Relaxed structures: amorphous Hf65Ta22Zr13 oxide

A learned potential made each cell by melting and quenching, and DFT then relaxed it at 0 K.

A cell of the glass, with its volume free (Hf21O70Ta8Zr4), relaxed in r2SCAN+rVV10:
103
Lattice="10.7846 0 0 0 10.7846 0 0 0 10.7846" pbc="T T T"
O 6.339 6.424 0.048
O 9.331 10.634 0.136
O 9.573 2.813 0.204
O 3.988 1.134 0.353
O 6.693 1.088 0.361
O 1.473 9.817 0.431
O 9.592 5.444 0.583
O 3.881 6.138 0.788
O 1.12 7.014 0.757
Ta 4.82 7.843 1.167
O 6.475 9.134 1.194
O 9.071 7.987 1.286
O 3.301 3.836 1.354
Zr 7.961 6.401 1.399
O 4.084 9.625 1.379
Ta 10.446 3.953 1.496
Hf 5.284 4.796 1.546
Hf 0.824 0.537 1.646
O 7.218 4.308 1.679
Hf 8.376 9.726 1.706
Hf 5.471 0.243 1.875
O 0.986 2.585 2.14
O 5.957 6.82 2.344
Ta 1.611 7.027 2.512
Ta 3.133 2.404 2.558
O 0.715 5.218 2.589
O 2.483 0.601 2.67
O 4.949 2.022 2.685
O 3.45 7.717 2.736
O 10.1 10.561 2.724
O 7.346 0.414 2.765
O 9.444 3.642 3.08
O 0.434 8.233 3.302
O 8.227 6.1 3.358
O 5.348 4.503 3.537
Hf 7.46 3.922 3.726
O 5.176 10.16 3.81
O 8.31 8.937 3.887
O 2.816 3.407 4.094
O 2.104 6.04 4.282
Ta 10.182 9.516 4.422
Hf 0.795 4.142 4.461
Hf 6.996 0.049 4.726
O 6.968 2.231 4.807
Hf 7.302 7.073 4.825
Zr 4.308 8.595 4.838
O 5.292 6.796 4.875
O 0.014 2.412 5.041
Hf 3.953 5.121 4.994
O 2.325 8.682 5.144
O 0.591 10.729 5.283
O 8.948 0.094 5.45
O 7.505 4.932 5.431
O 10.449 5.337 5.528
O 6.427 8.98 5.678
O 10.391 8.194 5.808
O 3.101 0.916 6.116
O 4.762 3.744 6.112
Hf 1.318 6.834 6.121
O 2.057 4.372 6.173
O 3.389 6.537 6.419
Ta 10.112 1.429 6.453
O 8.269 7.065 6.559
O 6.386 0.571 6.661
O 8.826 2.812 6.711
Hf 2.048 10.105 6.651
Hf 6.537 2.794 6.827
Hf 3.054 2.688 6.946
O 4.138 9.266 6.885
Hf 9.048 5.103 7.099
O 0.995 1.964 7.381
O 10.531 9.999 7.533
O 10.636 6.57 7.648
O 1.828 8.191 7.584
Ta 6.013 9.698 7.608
Ta 9.463 8.248 7.707
O 4.798 2.259 7.926
O 7.137 4.521 7.877
O 5.74 7.755 8.077
O 7.883 9.339 8.091
Hf 3.579 7.354 8.249
O 9.837 1.294 8.694
O 10.192 4.37 8.652
O 2.149 10.518 8.715
O 7.133 2.086 8.771
O 4.494 5.607 8.83
O 2.577 3.187 8.932
Hf 6.514 6.116 8.878
O 8.569 6.585 8.928
O 5.148 10.546 9.105
Hf 0.548 2.829 9.25
O 2.06 6.178 9.182
O 10.359 8.342 9.467
Zr 0.212 10.324 9.513
Hf 5.325 1.938 9.786
Zr 0.05 6.226 9.792
Hf 8.407 1.508 10.142
O 4.006 8.27 10.101
Hf 3.121 4.731 10.157
Hf 3.318 10.172 10.324
O 5.139 3.781 10.508
O 0.899 1.328 10.561
O 1.033 4.321 10.712

A cell of the glass, with its volume free (Hf21O67Ta6Zr5), relaxed in r2SCAN+rVV10:
99
Lattice="10.7849 0 0 0 10.7849 0 0 0 10.7849" pbc="T T T"
O 2.474 6.336 0.004
O 7.903 2.416 0.089
O 5.623 1.587 0.186
Ta 0.949 4.865 0.226
O 10.156 6.036 0.447
Ta 9.174 9.252 0.367
Zr 9.909 1.891 0.606
Hf 4.607 3.32 0.857
O 2.652 10.019 0.886
O 8.543 0.113 0.983
O 5.008 5.278 1.201
O 8.491 7.818 1.338
O 0.377 3.342 1.388
O 2.811 4.109 1.44
O 3.46 1.708 1.475
O 7.921 4.961 1.457
O 5.547 10.2 1.522
Hf 6.891 1.051 1.731
O 0.607 0.946 1.821
Zr 6.545 6.648 1.759
Hf 3.216 6.144 1.919
O 1.811 7.922 1.927
O 10.48 9.223 1.988
O 1.104 5.623 2.08
Hf 10.543 7.142 2.203
O 4.67 7.623 2.165
O 6.012 2.842 2.3
Hf 1.922 2.46 2.485
Hf 1.506 10.004 2.535
O 8.65 2.022 2.673
Hf 7.622 3.796 3.224
Hf 5.466 9.32 3.423
O 6.4 5.385 3.505
O 6.866 7.847 3.488
O 6.958 10.761 3.453
O 3.347 9.571 3.675
O 2.013 0.864 3.88
O 2.853 6.06 3.953
O 9.903 6.731 3.977
O 2.492 3.426 4.264
O 1.126 8.77 4.361
Hf 8.409 0.856 4.553
O 9.491 9.93 4.569
O 8.813 4.385 4.75
O 7.157 2.487 4.795
Hf 2.927 7.855 4.82
O 4.905 0.001 5.069
O 4.922 7.938 5.074
Hf 6.31 6.49 5.152
Ta 2.975 0.187 5.403
Ta 2.721 4.796 5.512
O 4.659 5.118 5.667
Hf 9.569 5.925 5.758
Ta 10.709 9.312 5.756
O 9.54 1.819 5.998
O 0.837 4.942 6.109
O 0.996 0.024 6.205
O 7.532 0.132 6.24
O 7.896 7.14 6.312
O 3.074 9.309 6.382
Hf 7.99 3.158 6.537
O 6.869 4.861 6.477
O 2.836 6.741 6.497
O 10.783 7.478 6.488
O 3.578 1.268 6.818
Hf 5.775 0.217 6.925
O 6.069 2.469 7.323
O 3.145 3.986 7.271
O 9.416 4.439 7.333
Hf 5.246 4.496 7.603
O 5.727 9.018 7.591
O 10.027 9.589 7.63
Zr 10.132 0.868 7.837
O 0.916 2.191 7.83
Zr 3.856 8.03 7.846
Hf 0.465 4.177 8.02
O 5.279 6.499 8.095
O 8.327 1.862 8.298
Hf 7.11 7.619 8.532
Hf 10.702 7.672 8.52
Hf 2.869 2.302 8.555
O 1.911 8.232 8.611
O 8.922 6.666 8.76
O 5.776 0.478 8.956
O 0.701 5.874 9.019
O 6.963 4.169 9.063
Ta 6.682 2.208 9.339
O 4.642 3.236 9.442
O 2.951 0.655 9.496
O 8.048 9.07 9.631
O 1.877 3.678 9.71
O 10.3 0.707 9.852
O 4.088 8.794 9.851
O 10.102 3.814 9.955
Zr 8.426 5.152 10.26
O 6.897 6.661 10.344
O 0.081 8.617 10.337
Hf 2.211 8.35 10.622
Hf 4.327 10.708 10.699

A cell of the glass, with its volume free (Hf21O70Ta8Zr4), relaxed in r2SCAN+rVV10:
103
Lattice="11.0029 0 0 0 11.0029 0 0 0 11.0029" pbc="T T T"
O 10.802 3.762 0.028
O 0.551 0.384 0.061
Hf 3.756 2.41 0.094
O 4 9.096 0.332
Ta 10.409 9.789 0.593
O 3.79 0.518 0.844
Ta 6.373 4.103 0.833
Hf 1.442 4.86 0.813
O 9.193 8.28 0.986
O 1.988 2.61 1.14
Hf 4.385 7.109 1.139
O 1.22 9.148 1.127
O 6.665 10.007 1.107
O 9.309 5.634 1.306
O 5.212 2.709 1.393
O 7.9 3.329 1.572
O 5.643 5.578 1.652
O 2.698 6.137 1.894
Hf 4.946 10.224 2.024
O 10.169 10.333 2.372
Hf 9.502 3.927 2.591
O 4.949 8.214 2.603
O 0.695 4.46 2.689
Hf 9.227 7.206 2.739
O 3.05 9.814 2.898
O 10.428 2.175 3.031
Hf 1.544 2.365 3.194
Hf 1.102 9.508 3.197
O 3.208 3.826 3.421
O 10.985 7.667 3.368
O 1.054 0.446 3.739
O 9.213 5.507 3.845
O 7.934 8.262 3.759
O 3.299 1.455 3.911
Hf 2.35 5.536 3.888
O 5.454 10.273 3.991
O 8.007 0.197 4.203
Hf 10.044 0.476 4.2
O 8.323 3.371 4.289
O 3.828 6.722 4.51
Zr 3.902 8.842 4.544
O 1.884 8.393 4.696
O 5.601 2.682 4.998
Hf 7.023 9.438 5.021
O 10.656 9.655 4.961
Ta 3.75 2.744 5.132
Hf 7.382 1.841 5.244
O 1.494 3.08 5.153
O 6.678 5.501 5.175
O 0.956 6.004 5.322
Ta 8.458 4.958 5.577
O 5.521 8.152 5.587
Ta 0.225 7.905 5.705
O 3.366 4.674 5.827
O 9.554 1.455 5.879
O 9.52 6.774 5.916
Hf 5.046 6.177 6.069
O 3.334 10.054 6.179
O 6.414 0.294 6.341
O 10.16 4.205 6.355
Zr 1.212 4.434 6.646
O 3.372 1.794 6.829
O 7.78 3.185 6.792
O 7.591 8.611 6.87
O 1.396 7.87 7.16
O 10.115 8.775 7.32
O 7.839 5.663 7.448
Ta 2.922 0.101 7.594
Hf 9.755 2.581 7.57
O 5.308 4.703 7.639
O 1.024 0.017 7.7
Ta 8.734 7.39 7.687
O 8.49 0.076 7.91
O 4.593 7.115 7.942
O 2.156 5.519 8.145
Ta 6.647 0.189 8.197
O 0.713 3.1 8.157
O 10.47 6.319 8.507
Hf 10.295 10.39 8.539
O 4.673 10.676 8.497
Hf 6.932 3.944 8.606
O 6.585 1.912 8.909
O 9.017 3.838 8.974
Zr 3.89 5.297 9.032
Zr 1.24 7.32 9.089
O 2.699 9.374 9.112
O 10.22 1.389 9.155
O 6.595 9.506 9.229
Hf 4.661 8.609 9.3
O 8.455 7.305 9.59
O 2.629 1.23 9.674
O 0.19 8.998 9.815
Hf 0.761 2.244 10.048
O 5.167 3.84 10.122
Hf 9.564 5.411 10.211
O 3.282 6.882 10.192
O 2.63 4.052 10.32
O 9.033 10.22 10.333
O 7.39 4.939 10.365
O 5.849 7.519 10.686
O 0.511 6.256 10.781
Hf 7.505 8.751 10.859
Hf 2.416 10.36 10.88

A cell of the glass, with its volume free (Hf21O65Ta6Zr4), relaxed in r2SCAN+rVV10:
96
Lattice="10.6625 0 0 0 10.6625 0 0 0 10.6625" pbc="T T T"
O 2.497 1.674 0.016
O 3.176 6.269 0.04
O 6.131 5.481 0.208
Hf 10.338 10.646 0.159
O 4.576 3.469 0.274
Ta 3.028 10.558 0.688
Hf 2.565 3.625 0.75
O 8.637 6.685 0.773
O 3.088 8.633 0.835
Hf 6.614 7.322 0.891
O 6.828 1.155 0.952
Zr 6.48 3.224 1.026
O 6.128 9.383 1.162
O 1.014 7.145 1.346
Hf 9.947 3.456 1.405
O 9.896 1.463 1.688
Ta 9.807 7.8 1.666
O 9.176 9.661 1.711
O 1.3 10.577 1.682
Hf 3.006 6.935 2.139
O 4.019 0.284 2.259
O 1.33 2.882 2.29
O 2.909 4.88 2.277
O 5.068 6.983 2.281
O 8.099 3.435 2.354
O 7.507 7.966 2.628
Hf 7.324 10.239 2.554
O 5.588 3.425 2.747
O 10.379 4.892 2.796
Hf 0.607 1 3.271
O 9.91 7.553 3.604
O 3.105 8.609 3.563
O 6.945 1.115 3.818
Hf 1.549 4.375 3.768
O 1.921 6.431 3.865
O 5.704 9.458 3.925
Hf 6.159 7.251 4.02
Zr 6.993 3.105 4.095
O 7.291 5.652 4.056
Ta 3.921 10.281 4.106
O 2.444 0.837 4.251
Hf 9.266 5.685 4.383
O 8.171 9.678 4.397
O 0.111 10.168 4.375
O 0.739 2.547 4.713
O 8.79 3.724 4.971
O 3.16 3.775 4.97
O 4.487 6.499 5.034
Hf 2.629 7.584 5.349
O 0.327 4.983 5.42
Hf 9.705 8.874 5.4
O 4.699 0.789 5.502
Hf 6.695 10.206 5.687
Zr 2.7 2.013 5.946
O 6.083 3.922 5.862
O 6.643 8 5.873
O 3.476 9.328 5.957
O 9.345 6.86 6.064
Hf 4.216 4.944 6.243
O 0.881 8.098 6.233
Hf 10.152 3.147 6.308
O 7.218 1.372 6.37
O 10.117 1.221 6.676
O 2.47 5.979 6.669
O 8.457 9.717 6.943
O 1.427 3.153 7.121
Hf 0.447 6.26 7.096
O 4.265 2.973 7.277
Ta 6.146 2.634 7.41
O 5.669 9.615 7.644
O 2.551 0.934 7.733
O 8.324 2.991 7.677
Hf 6.411 7.561 7.811
O 10.021 4.654 7.917
O 5.011 6.102 7.876
Hf 8.716 0.821 7.988
Hf 3.647 9.897 7.984
O 7.87 6.315 8.366
O 6.377 4.031 8.734
O 3.009 8.203 8.661
O 6.576 1.338 8.781
Ta 8.325 4.575 8.839
Hf 1.518 2.397 8.963
O 0.76 6.749 8.994
O 10.402 1.392 9.311
O 2.815 3.995 9.312
Hf 4.499 5.126 9.686
O 6.475 8.225 9.706
O 8.519 10.403 9.747
O 1.627 9.967 9.873
O 4.343 10.539 9.862
Ta 1.681 7.92 10.111
Zr 6.44 10.372 10.078
O 0.661 3.655 10.552
O 8.523 3.853 10.556
O 10.472 8.609 10.59

A cell of the glass, with its volume free (Hf21O70Ta8Zr4), relaxed in r2SCAN+rVV10:
103
Lattice="10.7648 0 0 0 10.7648 0 0 0 10.7648" pbc="T T T"
O 2.977 1.233 0.027
O 9.333 6.955 0.01
Zr 0.1 8.592 0.126
O 5.88 3.581 0.542
O 9.077 9.738 0.477
Hf 5.272 5.642 0.645
Hf 7.765 8.173 0.603
O 3.586 9.41 0.551
O 0.488 1.363 0.917
O 9.069 2.805 0.941
O 3.305 4.423 0.884
O 1.193 7.283 1.147
O 0.336 4.696 1.233
O 6.103 9.589 1.153
O 3.735 6.813 1.256
O 7.444 1.087 1.354
Hf 9.518 0.683 1.624
O 8.298 5.049 1.617
Ta 2.016 5.653 1.605
Hf 2.162 10.738 1.574
O 6.319 7.233 1.846
Hf 4.522 8.467 2.223
O 0.173 9.797 2.205
O 4.455 0.3 2.376
O 5.641 5.021 2.536
O 8.687 7.796 2.521
Ta 6.498 0.016 2.738
Ta 9.413 3.72 2.85
O 2.744 9.134 2.997
O 2.034 1.171 3.19
O 9.989 1.794 3.218
Hf 7.328 6.061 3.195
O 8.363 10.385 3.249
O 3.871 3.297 3.443
O 2.323 5.59 3.431
O 7.918 3.186 3.704
Zr 9.882 8.93 3.675
O 5.82 9.281 3.812
O 6.113 1.435 3.882
O 9.254 5.455 3.887
O 4.57 7.026 3.878
O 0.307 3.87 3.971
Ta 4.299 5.004 4.043
Hf 3.928 1.422 4.077
O 0.537 7.642 4.44
Hf 0.698 1.987 4.652
O 6.232 4.735 4.821
O 0.491 10.35 4.877
O 7.181 7.115 4.962
Hf 2.194 9.038 4.953
Hf 0.208 5.673 5.147
Hf 5.443 8.095 5.445
O 3.678 10.435 5.378
Hf 6.845 2.602 5.475
O 2.448 1.943 5.577
O 3.713 4.825 5.794
O 4.95 1.994 5.899
O 3.451 7.815 6.062
O 9.402 6.287 6.232
O 10.308 1.628 6.263
O 8.584 3.702 6.252
Hf 7.506 5.493 6.343
O 0.811 4.039 6.444
O 7.673 1.103 6.642
O 1.64 9.238 6.941
O 9.408 9.18 6.889
O 0.928 6.517 6.957
O 5.623 6.475 6.996
O 6.496 9.016 6.987
Hf 0.151 10.585 6.97
Hf 3.536 1.076 7.055
O 6.408 3.828 7.206
Hf 4.607 4.556 7.585
Zr 8.944 2.45 7.808
O 1.669 0.912 7.936
Hf 9.706 7.331 7.948
Zr 2.477 7.626 7.902
O 7.802 6.389 8.117
Hf 7.889 10.295 8.076
Ta 1.095 4.542 8.19
O 4.039 2.694 8.253
O 2.743 5.538 8.295
Ta 6.254 7.683 8.507
O 4.008 10.526 8.529
O 9.803 0.435 8.573
O 4.357 7.814 8.8
O 10.574 2.987 8.901
O 10.417 5.52 8.957
O 0.607 8.009 9.025
O 8.289 8.515 9.061
O 7.647 1.353 9.19
O 6.297 9.636 9.413
O 4.847 4.863 9.545
O 2.017 3.373 9.575
O 8.128 3.829 9.584
Hf 1.048 1.493 9.749
Ta 4.744 10.441 10.205
Hf 3.978 3.008 10.295
O 6.471 6.936 10.276
O 5.453 1.431 10.395
O 1.21 10.164 10.47
Ta 7.266 2.471 10.706
Hf 9.488 4.912 10.717

A cell of the glass, with its volume free (Hf21O65Ta6Zr4), relaxed in r2SCAN+rVV10:
96
Lattice="10.6337 0 0 0 10.6337 0 0 0 10.6337" pbc="T T T"
O 10.154 2.005 0.145
O 0.28 5.484 0.24
Hf 5.107 4.776 0.332
O 9.41 9.669 0.392
Hf 5.647 10.318 0.415
O 7.579 0.775 0.597
O 1.387 8.066 0.772
O 2.476 1.641 1.083
Hf 1.985 6.193 1.07
O 8.35 6.724 1.48
Hf 7.252 2.676 1.603
O 8.748 4.187 1.613
O 5.308 1.399 1.656
O 4.023 9.593 1.818
Zr 2.038 10.201 1.848
O 3.061 4.279 1.863
O 6.971 9.291 1.918
O 5.486 3.789 2.034
Ta 8.789 10.262 2.095
Ta 3.836 2.485 2.28
O 8.951 1.522 2.386
O 5.447 6.926 2.517
O 2.904 6.702 2.734
Ta 7.241 7.455 2.739
O 0.031 10.096 2.689
O 0.151 6.467 3.107
Zr 9.506 4.97 3.305
O 2.898 1.081 3.422
O 8.829 8.582 3.439
O 0.126 3.222 3.55
Hf 4.066 8.306 3.468
O 2.091 8.94 3.487
O 7.41 3.144 3.665
Zr 3.655 5.238 3.912
Hf 0.289 8.273 4.032
O 4.139 3.16 4.085
O 7.887 6.102 4.058
O 7.966 0.223 4.165
Hf 9.033 2.047 4.36
O 6.49 8.228 4.601
O 4.301 9.791 4.698
O 5.433 5.178 4.922
O 2.083 5.029 5.098
O 3.802 7.036 5.143
Ta 3.647 0.773 5.285
O 5.478 1.381 5.273
Hf 6.094 3.294 5.257
O 9.435 4.044 5.275
Ta 7.949 9.351 5.312
Hf 0.972 3.363 5.443
O 9.885 9.554 5.519
O 0.922 7.538 5.727
O 10.471 1.577 5.753
Hf 6.698 6.445 5.89
O 7.72 2.176 6.059
O 2.639 2.411 6.191
O 2.146 10.467 6.236
O 8.33 7.656 6.398
O 7.294 4.701 6.634
Hf 2.428 6.744 6.662
O 7.234 10.03 6.933
Hf 0.286 10.567 6.941
O 4.471 0.209 7.101
O 5.244 2.997 7.23
Hf 8.813 3.529 7.235
O 0.243 3.882 7.24
Hf 6.238 1.197 7.52
O 2.652 5.007 7.726
O 6.164 7.198 7.695
O 3.609 7.931 7.834
Hf 3.399 3.167 8.103
O 1.246 9.355 8.281
Zr 3.172 9.977 8.315
Hf 7.871 8.294 8.351
O 9.382 9.718 8.448
O 0.104 1.262 8.503
O 8.021 1.968 8.475
O 1.045 6.913 8.574
O 2.725 1.317 8.807
O 9.203 4.636 8.913
Hf 0.625 5.02 8.903
Hf 4.948 7.53 9.347
O 5.687 0.765 9.371
O 9.086 7.258 9.514
O 1.749 3.509 9.637
Hf 9.029 0.77 9.685
O 4.363 3.497 9.804
Hf 0.211 8.465 9.78
O 6.567 8.842 9.781
O 4.116 9.283 9.973
Ta 1.27 1.716 10.127
O 6.366 6.184 10.181
O 3.677 6.301 10.515
O 6.988 3.81 10.595
Hf 8.342 5.395 10.574
O 1.246 10.404 10.567
